Relaxed structures: V2Se

A uniaxial stress strained V2Se along [001]. Positive strain is tensile. The atoms and the rest of the lattice relaxed, so that the only stress is the imposed one.

V2Se (P4/nmm), relaxed in r2SCAN+D3(BJ) (VASP):
{"group": "P4/nmm", "origin": 2, "cell": {"a": 3.131, "c": 9.486}, "sites": [["Se", "2c", 0.25, 0.25, 0.6519], ["V", "2c", 0.25, 0.25, 0.225], ["V", "2c", 0.25, 0.25, 0.928]]}

V2Se (P4/nmm), relaxed in rev-vdW-DF2 (VASP):
{"group": "P4/nmm", "origin": 2, "cell": {"a": 3.14, "c": 9.566}, "sites": [["Se", "2c", 0.25, 0.25, 0.6526], ["V", "2c", 0.25, 0.25, 0.222], ["V", "2c", 0.25, 0.25, 0.9292]]}

V2Se (P4/nmm), +0.8% uniaxial strain along [001], relaxed in r2SCAN+D3(BJ) (VASP):
{"group": "P4/nmm", "origin": 2, "cell": {"a": 3.129, "c": 9.563}, "sites": [["Se", "2c", 0.25, 0.25, 0.6538], ["V", "2c", 0.25, 0.25, 0.2235], ["V", "2c", 0.25, 0.25, 0.9283]]}

V2Se (P4/nmm), +0.8% uniaxial strain along [001], relaxed in rev-vdW-DF2 (VASP):
{"group": "P4/nmm", "origin": 2, "cell": {"a": 3.138, "c": 9.643}, "sites": [["Se", "2c", 0.25, 0.25, 0.6546], ["V", "2c", 0.25, 0.25, 0.2205], ["V", "2c", 0.25, 0.25, 0.9295]]}

V2Se (P4/nmm), +1.6% uniaxial strain along [001], relaxed in r2SCAN+D3(BJ) (VASP):
{"group": "P4/nmm", "origin": 2, "cell": {"a": 3.127, "c": 9.639}, "sites": [["Se", "2c", 0.25, 0.25, 0.6558], ["V", "2c", 0.25, 0.25, 0.2219], ["V", "2c", 0.25, 0.25, 0.9287]]}

V2Se (P4/nmm), +1.6% uniaxial strain along [001], relaxed in rev-vdW-DF2 (VASP):
{"group": "P4/nmm", "origin": 2, "cell": {"a": 3.137, "c": 9.72}, "sites": [["Se", "2c", 0.25, 0.25, 0.6567], ["V", "2c", 0.25, 0.25, 0.2189], ["V", "2c", 0.25, 0.25, 0.9299]]}

V2Se (P4/nmm), +2.4% uniaxial strain along [001], relaxed in r2SCAN+D3(BJ) (VASP):
{"group": "P4/nmm", "origin": 2, "cell": {"a": 3.126, "c": 9.715}, "sites": [["Se", "2c", 0.25, 0.25, 0.6579], ["V", "2c", 0.25, 0.25, 0.2203], ["V", "2c", 0.25, 0.25, 0.9291]]}

V2Se (P4/nmm), +2.4% uniaxial strain along [001], relaxed in rev-vdW-DF2 (VASP):
{"group": "P4/nmm", "origin": 2, "cell": {"a": 3.135, "c": 9.796}, "sites": [["Se", "2c", 0.25, 0.25, 0.6588], ["V", "2c", 0.25, 0.25, 0.2174], ["V", "2c", 0.25, 0.25, 0.9302]]}

V2Se (P4/nmm), +2.4% uniaxial strain along [001], other dimensions held, relaxed in r2SCAN+D3(BJ) (VASP):
{"group": "P4/nmm", "origin": 2, "cell": {"a": 3.131, "c": 9.715}, "sites": [["Se", "2c", 0.25, 0.25, 0.6582], ["V", "2c", 0.25, 0.25, 0.2202], ["V", "2c", 0.25, 0.25, 0.9292]]}

V2Se (P4/nmm), +2.4% uniaxial strain along [001], other dimensions held, relaxed in rev-vdW-DF2 (VASP):
{"group": "P4/nmm", "origin": 2, "cell": {"a": 3.14, "c": 9.796}, "sites": [["Se", "2c", 0.25, 0.25, 0.6591], ["V", "2c", 0.25, 0.25, 0.2173], ["V", "2c", 0.25, 0.25, 0.9304]]}
